Relaxed structures: I4/mcm Zr2Ni(211) on Pm-3m Pd3Sn(100)

3 cells of Zr2Ni(211) on 8 of Pd3Sn(100), with [11-3] along [012]; the film is strained by +1.2% and −2.6% in the plane and +1.0% along its normal. The learned potential PET-MAD placed the film on the substrate, for up to three pairs of terminations. DFT then relaxed up to 6 Å on each side of the interface, with the rest of the substrate held and the rest of the film rigid, and the same atoms of each slab alone.

The interface (30 Ni, 72 Pd, 24 Sn and 60 Zr atoms), relaxed in r2SCAN+rVV10:
186
Lattice="3.9931 7.9861 0 -11.9792 7.9861 0 0 0 38.4" pbc="T T F"
Sn -0.001 0.001 7.298
Pd -1.996 1.998 7.265
Sn -3.994 3.994 7.298
Sn -0.001 3.994 7.298
Pd -5.989 5.991 7.265
Pd -1.996 5.991 7.265
Pd 1.997 5.991 7.265
Sn -7.988 7.987 7.298
Sn -3.994 7.987 7.298
Sn -0.001 7.987 7.298
Pd -9.982 9.984 7.265
Pd -5.989 9.984 7.265
Pd -1.996 9.984 7.265
Sn -7.988 11.981 7.298
Sn -3.994 11.981 7.298
Pd -5.989 13.977 7.265
Pd -0.001 1.998 9.227
Pd -5.989 3.995 9.227
Pd -1.996 3.995 9.227
Pd 1.997 3.995 9.227
Pd -7.988 5.991 9.227
Pd -3.994 5.991 9.227
Pd -0.001 5.991 9.227
Pd -9.982 7.988 9.227
Pd -5.989 7.988 9.227
Pd -1.996 7.988 9.227
Pd 1.997 7.988 9.227
Pd -7.988 9.984 9.227
Pd -3.994 9.984 9.227
Pd -0.001 9.984 9.227
Pd -5.989 11.981 9.227
Pd -7.988 13.977 9.227
Pd -1.999 1.997 11.216
Pd -5.992 5.99 11.216
Pd -1.999 5.99 11.216
Pd 1.994 5.99 11.216
Pd -9.985 9.983 11.216
Pd -5.992 9.983 11.216
Pd -1.999 9.983 11.216
Pd -5.992 13.976 11.216
Sn -3.994 3.992 11.251
Sn -0.001 3.992 11.251
Sn -7.987 7.985 11.251
Sn -3.994 7.985 11.251
Sn -0.001 7.985 11.251
Sn 3.992 7.985 11.251
Sn -7.987 11.978 11.251
Sn -3.994 11.978 11.251
Pd -2.006 11.96 13.146
Pd -1.961 4.018 13.226
Pd -8.042 5.977 13.184
Pd -3.978 6.045 13.156
Pd 0.057 6.005 13.211
Pd -10.029 7.965 13.207
Pd -6.036 8.01 13.197
Pd -1.935 8.052 13.165
Pd -3.983 9.939 13.246
Pd 0.064 10 13.229
Pd -6.005 11.951 13.222
Pd -8.014 13.897 13.241
Pd -0.041 1.99 13.257
Pd 1.964 3.966 13.306
Pd 1.99 7.993 13.256
Pd -8.056 9.972 13.257
Sn -3.96 4.146 15.045
Pd -6.043 5.953 15.022
Pd -1.916 6.173 15.084
Sn -8.007 15.861 15.101
Sn -0.058 3.953 15.217
Sn -8.142 7.938 15.212
Sn -3.973 7.89 15.194
Pd -6.045 9.978 15.179
Pd -1.86 10.072 15.192
Sn -3.949 11.87 15.18
Pd -5.985 13.903 15.241
Pd 1.973 6.015 15.314
Sn 0.116 8.052 15.349
Sn -8.056 11.834 15.324
Pd -2.041 2.091 15.431
Pd -10.156 9.834 15.371
Pd -6.143 7.901 16.991
Pd -3.955 9.792 17.044
Pd -7.958 5.689 17.18
Pd -0.116 5.767 17.232
Pd -7.894 13.923 17.192
Pd -4.132 2.862 17.334
Pd 1.858 3.902 17.268
Pd -8.08 9.796 17.338
Pd -5.91 11.798 17.309
Pd -0.406 0.984 17.45
Pd -2.749 5.327 17.422
Pd -1.618 8.331 17.39
Pd -5.343 5.319 17.514
Pd -9.517 7.512 18.401
Pd 1.431 7.551 18.434
Zr -1.303 3.437 18.455
Pd -4.042 7.413 18.696
Zr -2.793 11.506 18.741
Zr -10.541 9.859 19.103
Zr -8.031 11.826 19.052
Zr -5.555 9.717 19.249
Zr -6.785 6.871 19.409
Zr -1.453 6.723 19.488
Zr -0.051 9.498 19.47
Zr -8.045 15.082 19.522
Zr 1.283 5.035 19.75
Zr -5.361 12.991 19.777
Zr -4.005 4.724 19.896
Ni -2.695 9.188 19.893
Ni -1.328 1.358 19.954
Ni -8.051 9.266 19.953
Ni -0.072 3.181 21.083
Ni -1.448 11.038 21.187
Ni -6.739 11.1 21.249
Zr -4.162 7.401 21.513
Zr 1.251 7.415 21.548
Zr -9.434 7.461 21.485
Zr -4.095 10.626 21.836
Zr -2.706 2.598 21.938
Zr -6.785 5.339 21.893
Zr -9.442 10.698 21.886
Zr -8.061 13.406 21.905
Zr -1.401 5.304 21.983
Zr -0.034 0.699 22.294
Zr -6.769 8.617 22.299
Zr -1.396 8.583 22.312
Ni -4.106 4.904 22.526
Ni 1.238 4.958 22.538
Ni -5.428 12.917 22.537
Ni -8.105 6.784 23.834
Ni -2.789 6.781 23.833
Ni 2.562 6.793 23.846
Zr -0.139 3.115 24.027
Zr -6.799 11.105 24.018
Zr -1.469 11.102 24.001
Zr -9.425 9.056 24.432
Zr -4.101 9.056 24.432
Zr 1.223 9.056 24.432
Zr -5.448 6.363 24.469
Zr -0.124 6.363 24.469
Zr -6.779 14.349 24.469
Zr -2.758 4.317 24.861
Zr -9.413 12.303 24.861
Zr -4.089 12.303 24.861
Ni -0.118 0.642 25.088
Ni -6.773 8.628 25.088
Ni -1.449 8.628 25.088
Ni 1.197 2.481 26.342
Ni -5.459 10.467 26.342
Ni -0.135 10.467 26.342
Zr -8.149 6.78 26.632
Zr -2.825 6.78 26.632
Zr 2.499 6.78 26.632
Zr -1.471 2.033 27.033
Zr -5.489 4.741 27.001
Zr -0.165 4.741 27.001
Zr -8.126 10.02 27.033
Zr -2.802 10.02 27.033
Zr -6.82 12.728 27.001
Zr -10.758 7.951 27.431
Zr -5.434 7.951 27.431
Zr -0.11 7.951 27.431
Ni -2.833 4.321 27.702
Ni -9.489 12.307 27.702
Ni -4.164 12.307 27.702
Ni -6.871 6.136 29.035
Ni -1.547 6.136 29.035
Ni -8.202 14.122 29.035
Zr 1.127 2.475 29.053
Zr -5.528 10.461 29.053
Zr -0.204 10.461 29.053
Zr -4.186 5.723 29.523
Zr 1.138 5.723 29.523
Zr -5.517 13.709 29.523
Zr -8.143 8.504 29.564
Zr -2.819 8.504 29.564
Zr 2.505 8.504 29.564
Zr -1.518 3.68 29.896
Zr -8.173 11.666 29.896
Zr -2.849 11.666 29.896
Ni -10.817 7.934 30.077
Ni -5.493 7.934 30.077
Ni -0.169 7.934 30.077
Ni -9.67 9.808 31.128
Ni -4.346 9.808 31.128
Ni 0.978 9.808 31.128

The strained slab of I4/mcm Zr2Ni(211) alone (30 Ni and 60 Zr atoms), relaxed in r2SCAN+rVV10:
90
Lattice="3.9931 7.9861 0 -11.9792 7.9861 0 0 0 25.6" pbc="T T F"
Zr -1.502 3.658 6.816
Zr -8.158 11.641 6.818
Zr -2.832 11.643 6.816
Zr -10.644 9.603 7.133
Zr -5.318 9.602 7.131
Zr 0.005 9.602 7.131
Zr -6.916 7.022 7.199
Zr -1.6 7.023 7.199
Zr -8.257 15.009 7.2
Zr -4.058 4.859 7.574
Zr 1.264 4.86 7.573
Zr -5.388 12.847 7.574
Ni -1.326 1.32 7.664
Ni -7.98 9.305 7.664
Ni -2.656 9.306 7.664
Ni -0.048 3.083 8.931
Ni -6.702 11.069 8.929
Ni -1.378 11.068 8.931
Zr -9.445 7.394 9.175
Zr -4.122 7.392 9.175
Zr 1.201 7.392 9.175
Zr -6.788 5.357 9.546
Zr -1.464 5.356 9.545
Zr -8.12 13.342 9.545
Zr -2.747 2.642 9.639
Zr -9.404 10.629 9.641
Zr -4.077 10.63 9.639
Zr -0.064 0.595 9.991
Zr -6.718 8.581 9.991
Zr -1.394 8.581 9.991
Ni -4.123 4.921 10.258
Ni 1.2 4.921 10.258
Ni -5.455 12.909 10.257
Ni -8.125 6.765 11.54
Ni -2.801 6.765 11.541
Ni 2.523 6.765 11.541
Zr -0.171 3.091 11.713
Zr -6.825 11.078 11.712
Zr -1.501 11.077 11.713
Zr -9.447 9.027 12.124
Zr -4.123 9.027 12.124
Zr 1.201 9.027 12.124
Zr -5.47 6.334 12.161
Zr -0.146 6.334 12.161
Zr -6.801 14.32 12.161
Zr -2.78 4.288 12.553
Zr -9.435 12.274 12.553
Zr -4.111 12.274 12.553
Ni -0.14 0.613 12.781
Ni -6.795 8.599 12.781
Ni -1.471 8.599 12.781
Ni 1.174 2.452 14.034
Ni -5.481 10.438 14.034
Ni -0.157 10.438 14.034
Zr -8.171 6.751 14.324
Zr -2.847 6.751 14.324
Zr 2.477 6.751 14.324
Zr -1.493 2.004 14.726
Zr -5.511 4.712 14.693
Zr -0.187 4.712 14.693
Zr -8.148 9.99 14.726
Zr -2.824 9.99 14.726
Zr -6.842 12.698 14.693
Zr -10.78 7.922 15.123
Zr -5.456 7.922 15.123
Zr -0.132 7.922 15.123
Ni -2.856 4.292 15.395
Ni -9.511 12.278 15.395
Ni -4.186 12.278 15.395
Zr 1.105 2.446 16.745
Ni -6.893 6.106 16.727
Ni -1.569 6.106 16.727
Zr -5.551 10.432 16.745
Zr -0.226 10.432 16.745
Ni -8.224 14.093 16.727
Zr -4.208 5.694 17.215
Zr 1.116 5.694 17.215
Zr -5.539 13.68 17.215
Zr -8.165 8.475 17.256
Zr -2.841 8.475 17.256
Zr 2.483 8.475 17.256
Zr -1.54 3.651 17.588
Zr -8.195 11.637 17.588
Zr -2.871 11.637 17.588
Ni -10.839 7.905 17.769
Ni -5.515 7.905 17.769
Ni -0.191 7.905 17.769
Ni -9.692 9.779 18.821
Ni -4.368 9.779 18.821
Ni 0.956 9.779 18.821

The interface (30 Ni, 72 Pd, 24 Sn and 60 Zr atoms), relaxed in r2SCAN+rVV10:
186
Lattice="3.9931 7.9861 0 -11.9792 7.9861 0 0 0 36" pbc="T T F"
Pd -1.996 1.998 6.527
Pd -5.989 5.991 6.527
Pd -1.996 5.991 6.527
Pd 1.997 5.991 6.527
Pd -9.982 9.984 6.527
Pd -5.989 9.984 6.527
Pd -1.996 9.984 6.527
Pd -5.989 13.977 6.527
Sn -0.001 0.001 6.56
Sn -3.994 3.994 6.56
Sn -0.001 3.994 6.56
Sn -7.988 7.987 6.56
Sn -3.994 7.987 6.56
Sn -0.001 7.987 6.56
Sn -7.988 11.981 6.56
Sn -3.994 11.981 6.56
Pd -0.001 1.998 8.489
Pd -5.989 3.995 8.489
Pd -1.996 3.995 8.489
Pd 1.997 3.995 8.489
Pd -7.988 5.991 8.489
Pd -3.994 5.991 8.489
Pd -0.001 5.991 8.489
Pd -9.982 7.988 8.489
Pd -5.989 7.988 8.489
Pd -1.996 7.988 8.489
Pd 1.997 7.988 8.489
Pd -7.988 9.984 8.489
Pd -3.994 9.984 8.489
Pd -0.001 9.984 8.489
Pd -5.989 11.981 8.489
Pd -7.988 13.977 8.489
Pd -1.999 1.997 10.478
Sn -3.994 3.992 10.513
Sn -0.001 3.992 10.513
Pd -5.992 5.99 10.478
Pd -1.999 5.99 10.478
Pd 1.994 5.99 10.478
Sn -7.987 7.985 10.513
Sn -3.994 7.985 10.513
Sn -0.001 7.985 10.513
Sn 3.992 7.985 10.513
Pd -9.985 9.983 10.478
Pd -5.992 9.983 10.478
Pd -1.999 9.983 10.478
Sn -7.987 11.978 10.513
Sn -3.994 11.978 10.513
Pd -5.992 13.976 10.478
Pd -2.025 3.911 12.432
Pd -6.006 4.022 12.41
Pd 0.003 5.959 12.433
Pd -4.026 9.99 12.409
Pd -0.003 1.951 12.485
Pd -8.008 6.029 12.469
Pd -4.006 5.962 12.471
Pd -9.97 8.014 12.467
Pd -5.998 8.009 12.501
Pd -1.988 7.966 12.491
Pd 1.988 7.991 12.477
Pd -7.964 10.006 12.533
Pd -0.01 9.96 12.496
Pd -9.937 11.962 12.513
Pd -5.97 12.018 12.495
Pd -7.985 14.014 12.539
Sn 0.019 3.856 14.317
Pd -2.126 10.102 14.316
Pd -1.965 5.784 14.362
Pd -6.061 5.978 14.412
Sn -3.934 7.921 14.373
Sn -4.073 3.93 14.516
Pd 1.892 6.022 14.469
Sn -0.03 7.947 14.462
Sn -7.847 12.02 14.47
Sn -4.054 12.072 14.536
Pd -5.944 14.15 14.515
Sn -0.052 0.104 14.556
Pd -2.073 1.929 14.606
Sn -7.888 8.147 14.556
Pd -9.967 9.886 14.587
Pd -5.821 10.075 14.553
Pd -4.056 5.956 16.302
Pd -8.157 14.207 16.369
Pd 0.109 5.213 16.507
Pd -7.882 6.263 16.48
Pd -5.709 8.08 16.518
Pd -0.497 9.88 16.493
Pd -9.609 11.915 16.45
Pd -2.256 3.947 16.641
Pd -1.637 7.239 16.553
Pd -3.233 9.342 16.599
Pd -2.265 12.018 16.586
Pd -0.072 2.218 16.656
Pd -7.598 10.092 16.744
Pd -5.955 12.334 16.673
Pd -9.935 8.05 16.816
Pd 1.413 7.741 16.918
Ni -5.772 6.077 18.192
Zr -4.811 10.296 18.234
Zr -9.849 10.217 18.445
Ni -6.815 14.073 18.368
Zr -0.32 0.258 18.486
Zr -2.913 2.185 18.489
Ni -0.359 6.404 18.503
Zr -3.068 5.638 18.75
Zr 2.209 5.579 18.703
Zr -7.253 8.211 18.706
Zr -1.772 8.522 18.829
Zr -4.387 13.384 18.874
Zr -0.411 3.727 19.077
Zr -1.7 11.568 19.15
Zr -7.232 11.57 19.184
Ni -4.451 7.934 19.261
Ni -9.729 7.839 19.503
Ni 1.05 7.911 19.564
Ni -3.198 9.806 20.573
Ni -1.681 1.772 20.689
Ni -8.487 9.7 20.715
Zr -5.797 6.077 20.899
Zr -7.211 14.013 20.949
Zr -0.533 6.071 21.015
Zr -3.108 4.037 21.274
Zr -11.165 9.307 21.325
Zr -5.85 9.279 21.273
Zr -4.481 11.94 21.345
Zr -9.814 12 21.272
Zr -0.441 9.333 21.395
Zr -3.139 7.327 21.689
Zr -8.452 7.226 21.766
Zr 2.206 7.259 21.783
Ni -1.821 11.588 21.933
Ni -0.469 3.596 21.971
Ni -7.16 11.543 21.968
Ni -4.499 5.449 23.241
Ni 0.827 5.429 23.275
Ni -5.842 13.418 23.262
Zr -1.868 1.77 23.473
Zr -8.523 9.757 23.473
Zr -3.199 9.757 23.473
Zr -7.18 5.017 23.901
Zr -1.856 5.017 23.901
Zr -11.157 7.711 23.863
Zr -5.833 7.711 23.863
Zr -0.509 7.711 23.863
Zr -8.511 13.003 23.901
Zr 0.835 2.971 24.292
Zr -5.821 10.957 24.292
Zr -0.496 10.957 24.292
Ni -8.505 7.282 24.52
Ni -3.181 7.282 24.52
Ni 2.143 7.282 24.52
Ni -0.528 1.129 25.788
Ni -7.183 9.115 25.788
Ni -1.859 9.115 25.788
Zr -4.558 5.451 26.049
Zr 0.766 5.451 26.049
Zr -5.889 13.437 26.049
Zr -1.895 3.381 26.417
Zr -8.55 11.367 26.417
Zr -3.226 11.367 26.417
Zr -9.848 8.669 26.498
Zr -4.524 8.669 26.498
Zr 0.8 8.669 26.498
Zr -7.179 6.641 26.89
Zr -1.855 6.641 26.89
Zr -8.51 14.627 26.89
Ni 0.753 2.967 27.097
Ni -5.902 10.953 27.097
Ni -0.578 10.953 27.097
Ni -3.333 4.773 28.43
Ni 1.992 4.773 28.43
Ni -4.664 12.76 28.43
Zr -0.615 1.139 28.535
Zr -7.27 9.125 28.535
Zr -1.946 9.125 28.535
Zr -5.952 4.353 28.928
Zr -0.628 4.353 28.928
Zr -9.88 7.09 28.949
Zr -4.556 7.09 28.949
Zr 0.768 7.09 28.949
Zr -7.283 12.339 28.928
Zr -3.191 2.386 29.264
Zr -9.846 10.372 29.264
Zr -4.522 10.372 29.264
Ni -7.227 6.597 29.464
Ni -1.903 6.597 29.464
Ni -8.558 14.583 29.464

The strained slab of I4/mcm Zr2Ni(211) alone (30 Ni and 60 Zr atoms), relaxed in r2SCAN+rVV10:
90
Lattice="3.9931 7.9861 0 -11.9792 7.9861 0 0 0 25.6" pbc="T T F"
Ni -5.822 6.055 7.234
Ni -0.497 6.055 7.233
Ni -7.152 14.042 7.233
Zr -3.249 2.317 7.437
Zr -9.904 10.305 7.436
Zr -4.581 10.303 7.438
Zr -0.46 0.316 7.741
Zr -7.117 8.302 7.742
Zr -1.792 8.301 7.742
Zr -3.164 5.591 7.788
Zr 2.161 5.592 7.787
Zr -4.495 13.578 7.788
Zr -0.481 3.506 8.225
Ni -9.713 7.914 8.244
Ni -4.389 7.913 8.244
Ni 0.935 7.913 8.244
Zr -7.137 11.492 8.226
Zr -1.812 11.491 8.226
Ni -1.826 1.72 9.595
Ni -8.482 9.706 9.595
Ni -3.157 9.706 9.595
Zr -5.817 6.059 9.797
Zr -0.492 6.059 9.797
Zr -7.147 14.046 9.797
Zr -3.189 3.99 10.221
Zr -9.844 11.977 10.221
Zr -4.521 11.977 10.221
Zr -11.147 9.279 10.273
Zr -5.823 9.278 10.274
Zr -0.498 9.278 10.274
Zr -8.445 7.232 10.64
Zr -3.121 7.232 10.64
Zr 2.203 7.233 10.639
Ni -0.533 3.571 10.915
Ni -7.188 11.557 10.915
Ni -1.864 11.557 10.915
Ni -4.527 5.422 12.183
Ni 0.797 5.422 12.183
Ni -5.858 13.408 12.183
Zr -1.894 1.742 12.389
Zr -8.549 9.728 12.389
Zr -3.225 9.728 12.389
Zr -7.205 4.988 12.817
Zr -1.881 4.988 12.817
Zr -11.183 7.682 12.78
Zr -5.859 7.682 12.78
Zr -0.535 7.682 12.78
Zr -8.536 12.975 12.817
Zr 0.809 2.942 13.209
Zr -5.846 10.928 13.209
Zr -0.522 10.928 13.209
Ni -8.53 7.253 13.437
Ni -3.206 7.253 13.437
Ni 2.118 7.253 13.437
Ni -0.554 1.101 14.704
Ni -7.209 9.087 14.704
Ni -1.885 9.087 14.704
Zr -4.584 5.422 14.966
Zr 0.74 5.422 14.966
Zr -5.915 13.408 14.966
Zr -1.92 3.352 15.334
Zr -8.575 11.339 15.334
Zr -3.251 11.338 15.334
Zr -9.873 8.64 15.415
Zr -4.549 8.64 15.415
Zr 0.775 8.64 15.415
Zr -7.205 6.612 15.807
Zr -1.881 6.612 15.807
Zr -8.536 14.598 15.807
Ni 0.728 2.938 16.014
Ni -5.927 10.924 16.014
Ni -0.603 10.924 16.014
Ni -3.358 4.745 17.346
Ni 1.966 4.745 17.346
Ni -4.689 12.731 17.346
Zr -0.64 1.11 17.451
Zr -7.295 9.097 17.451
Zr -1.971 9.097 17.451
Zr -5.977 4.324 17.845
Zr -0.653 4.324 17.845
Zr -7.308 12.31 17.845
Zr -9.905 7.061 17.866
Zr -4.582 7.061 17.866
Zr 0.743 7.061 17.866
Zr -3.217 2.357 18.181
Zr -9.872 10.344 18.181
Zr -4.548 10.344 18.181
Ni -7.253 6.569 18.381
Ni -1.929 6.569 18.381
Ni -8.584 14.555 18.381

The interface (30 Ni, 72 Pd, 24 Sn and 60 Zr atoms), relaxed in r2SCAN+rVV10:
186
Lattice="3.9931 7.9861 0 -11.9792 7.9861 0 0 0 38.4" pbc="T T F"
Sn -0.001 0.001 7.713
Pd -1.996 1.998 7.68
Sn -3.994 3.994 7.713
Sn -0.001 3.994 7.713
Pd -5.989 5.991 7.68
Pd -1.996 5.991 7.68
Pd 1.997 5.991 7.68
Sn -7.988 7.987 7.713
Sn -3.994 7.987 7.713
Sn -0.001 7.987 7.713
Pd -9.982 9.984 7.68
Pd -5.989 9.984 7.68
Pd -1.996 9.984 7.68
Sn -7.988 11.981 7.713
Sn -3.994 11.981 7.713
Pd -5.989 13.977 7.68
Pd -0.001 1.998 9.641
Pd -5.989 3.995 9.642
Pd -1.996 3.995 9.642
Pd 1.997 3.995 9.642
Pd -7.988 5.991 9.641
Pd -3.994 5.991 9.641
Pd -0.001 5.991 9.641
Pd -9.982 7.988 9.642
Pd -5.989 7.988 9.642
Pd -1.996 7.988 9.642
Pd 1.997 7.988 9.642
Pd -7.988 9.984 9.641
Pd -3.994 9.984 9.641
Pd -0.001 9.984 9.641
Pd -5.989 11.981 9.642
Pd -7.988 13.977 9.641
Pd -1.999 1.997 11.631
Pd -5.992 5.99 11.631
Pd -1.999 5.99 11.631
Pd 1.994 5.99 11.631
Pd -9.985 9.983 11.631
Pd -5.992 9.983 11.631
Pd -1.999 9.983 11.631
Pd -5.992 13.976 11.631
Sn -3.994 3.992 11.666
Sn -0.001 3.992 11.666
Sn -7.987 7.985 11.666
Sn -3.994 7.985 11.666
Sn -0.001 7.985 11.666
Sn 3.992 7.985 11.666
Sn -7.987 11.978 11.666
Sn -3.994 11.978 11.666
Pd -9.975 7.981 13.49
Pd -0.045 1.977 13.634
Pd -5.939 3.969 13.601
Pd -2.047 3.989 13.612
Pd -7.941 5.996 13.587
Pd -2.003 7.941 13.637
Pd 0.03 9.932 13.636
Pd -7.985 10.036 13.611
Pd -3.997 9.976 13.622
Pd -5.956 12.001 13.627
Pd -7.998 13.952 13.643
Pd 1.959 3.983 13.699
Pd -3.985 6.008 13.672
Pd -0.018 5.998 13.659
Pd -5.994 8 13.653
Pd 1.986 7.965 13.664
Sn -0.209 3.965 15.518
Pd -10.003 9.735 15.509
Pd -1.962 9.888 15.503
Pd -5.886 14.165 15.477
Sn -3.885 3.968 15.634
Pd -5.979 5.947 15.606
Sn -7.896 8.153 15.636
Pd -6.025 10.048 15.629
Sn -3.867 11.999 15.564
Sn -8.003 15.922 15.618
Pd 1.985 6.012 15.679
Sn -4.146 7.99 15.707
Sn -7.932 12.057 15.652
Pd -2.039 1.925 15.768
Pd -2.016 5.948 15.76
Sn -0.02 7.943 15.79
Pd 1.733 3.74 17.123
Pd -5.751 12.239 17.375
Pd -2.244 8.116 17.529
Pd -1.647 11.572 17.501
Pd -8.037 6.539 17.616
Pd -4.03 10.117 17.615
Pd 2.036 7.846 17.745
Pd -7.125 14.498 17.849
Pd 0.172 1.51 17.909
Pd -1.679 3.56 18.015
Pd -0.019 5.813 18.045
Pd -5.316 6.14 18.225
Pd -9.298 8.899 18.188
Pd -6.362 8.976 18.238
Pd 0.043 9.527 18.296
Ni -2.629 5.825 18.386
Pd -7.982 11.361 18.495
Ni 2.619 5.581 18.552
Ni -3.551 12.443 18.732
Zr -4.028 3.899 19.577
Zr 1.225 3.54 19.684
Ni -1.295 7.504 19.695
Ni 3.732 7.498 19.769
Ni -6.865 7.214 19.902
Zr -2.525 9.862 19.855
Zr -5.476 11.352 19.916
Zr -1.536 1.764 20.029
Zr -9.494 6.734 20.015
Zr -3.95 7.089 20.201
Zr 1.189 6.93 20.269
Zr -8.072 9.507 20.395
Zr -1.374 4.995 20.604
Zr -8.092 12.903 20.748
Ni -10.752 9.155 20.753
Zr -6.668 4.876 20.907
Ni -5.351 9.108 20.926
Ni -0.056 9.312 20.867
Ni -2.752 3.133 22.065
Ni -4.057 10.986 22.143
Ni -9.481 11.066 22.111
Zr -1.453 7.402 22.399
Zr -8.2 15.4 22.402
Zr -6.838 7.403 22.494
Zr -0.154 2.631 22.729
Zr 1.197 5.328 22.797
Zr -4.016 5.364 22.773
Zr -1.392 10.606 22.781
Zr -5.465 13.276 22.791
Zr -6.83 10.602 22.899
Zr -9.493 8.569 23.198
Zr -4.076 8.586 23.219
Zr 1.198 8.617 23.209
Ni -1.432 4.892 23.435
Ni -6.773 4.88 23.489
Ni -8.132 12.889 23.461
Ni -5.482 6.753 24.719
Ni -0.158 6.753 24.719
Ni -6.814 14.739 24.719
Zr -2.843 3.078 24.948
Zr -9.498 11.064 24.948
Zr -4.174 11.064 24.948
Zr -0.152 1.032 25.338
Zr -6.808 9.018 25.338
Zr -1.483 9.018 25.338
Zr -8.154 6.325 25.376
Zr -2.83 6.325 25.376
Zr 2.494 6.325 25.376
Zr -5.472 4.281 25.794
Zr -0.148 4.281 25.794
Zr -6.803 12.267 25.794
Ni -9.486 8.576 25.989
Ni -4.162 8.576 25.989
Ni 1.162 8.576 25.989
Ni -1.517 2.43 27.248
Ni -8.172 10.416 27.248
Ni -2.848 10.416 27.248
Zr -5.562 6.762 27.53
Zr -0.238 6.762 27.53
Zr -6.893 14.748 27.53
Zr -2.888 4.69 27.892
Zr -9.543 12.676 27.892
Zr -4.218 12.676 27.892
Zr -10.819 9.939 27.994
Zr -5.495 9.939 27.994
Zr -0.171 9.939 27.994
Zr -8.152 7.964 28.364
Zr -2.828 7.964 28.364
Zr 2.496 7.964 28.364
Ni -5.596 4.239 28.565
Ni -0.272 4.239 28.565
Ni -6.927 12.225 28.565
Ni -4.358 5.996 29.846
Ni 0.966 5.996 29.846
Ni -5.689 13.982 29.846
Zr -1.619 2.481 29.955
Zr -8.274 10.467 29.955
Zr -2.95 10.467 29.955
Zr -7.07 5.726 30.404
Zr -1.745 5.726 30.404
Zr -10.688 8.262 30.36
Zr -5.364 8.262 30.36
Zr -0.04 8.262 30.36
Zr -8.401 13.713 30.404
Zr -4.189 3.637 30.724
Zr 1.136 3.637 30.724
Zr -5.519 11.623 30.724

The strained slab of I4/mcm Zr2Ni(211) alone (30 Ni and 60 Zr atoms), relaxed in r2SCAN+rVV10:
90
Lattice="3.9931 7.9861 0 -11.9792 7.9861 0 0 0 25.6" pbc="T T F"
Ni -7.85 5.492 6.836
Ni -2.527 5.493 6.835
Ni -9.182 13.479 6.836
Ni -6.761 7.373 7.837
Ni -1.437 7.373 7.837
Ni -8.091 15.36 7.837
Zr -4.095 3.636 8.004
Zr 1.229 3.636 8.004
Zr -5.426 11.622 8.005
Zr -1.431 1.608 8.349
Zr -8.086 9.594 8.349
Zr -2.762 9.594 8.349
Zr -9.446 6.826 8.378
Zr -4.123 6.826 8.378
Zr 1.202 6.826 8.378
Zr -6.698 4.817 8.89
Zr -1.374 4.818 8.889
Ni -10.696 9.181 8.862
Ni -5.372 9.18 8.862
Ni -0.048 9.18 8.862
Zr -8.029 12.804 8.889
Ni -2.767 3.012 10.208
Ni -9.422 10.998 10.209
Ni -4.098 10.998 10.209
Zr -6.792 7.369 10.477
Zr -1.468 7.368 10.477
Zr -8.123 15.355 10.477
Zr -0.103 2.565 10.903
Zr -4.103 5.29 10.911
Zr 1.221 5.29 10.91
Zr -6.758 10.551 10.903
Zr -1.434 10.551 10.903
Zr -5.435 13.276 10.911
Zr -9.4 8.534 11.279
Zr -4.076 8.534 11.279
Zr 1.248 8.534 11.279
Ni -6.765 4.837 11.585
Ni -1.441 4.837 11.585
Ni -8.096 12.823 11.585
Ni -5.454 6.69 12.815
Ni -0.13 6.69 12.815
Ni -6.785 14.676 12.815
Zr -2.814 3.015 13.043
Zr -9.469 11.001 13.043
Zr -4.145 11.001 13.043
Zr -0.124 0.969 13.434
Zr -6.779 8.955 13.434
Zr -1.455 8.955 13.434
Zr -8.126 6.262 13.471
Zr -2.802 6.262 13.471
Zr 2.522 6.262 13.471
Zr -5.444 4.218 13.89
Zr -0.12 4.218 13.89
Zr -6.775 12.204 13.89
Ni -9.458 8.513 14.085
Ni -4.134 8.513 14.085
Ni 1.19 8.513 14.085
Ni -1.488 2.367 15.344
Ni -8.144 10.353 15.344
Ni -2.82 10.353 15.344
Zr -5.533 6.699 15.626
Zr -0.209 6.699 15.626
Zr -6.864 14.685 15.626
Zr -2.859 4.627 15.988
Zr -9.514 12.613 15.988
Zr -4.19 12.613 15.988
Zr -10.791 9.876 16.09
Zr -5.467 9.876 16.09
Zr -0.143 9.876 16.09
Zr -8.124 7.901 16.459
Zr -2.8 7.901 16.459
Zr 2.525 7.901 16.459
Ni -5.567 4.176 16.661
Ni -0.243 4.176 16.661
Ni -6.898 12.162 16.661
Ni -4.329 5.933 17.941
Ni 0.995 5.933 17.941
Ni -5.66 13.919 17.941
Zr -1.591 2.417 18.051
Zr -8.246 10.404 18.051
Zr -2.921 10.404 18.051
Zr -7.041 5.663 18.5
Zr -1.717 5.663 18.5
Zr -10.66 8.199 18.456
Zr -5.336 8.199 18.456
Zr -0.012 8.199 18.456
Zr -8.372 13.65 18.5
Zr -4.16 3.574 18.819
Zr 1.164 3.574 18.819
Zr -5.491 11.56 18.819
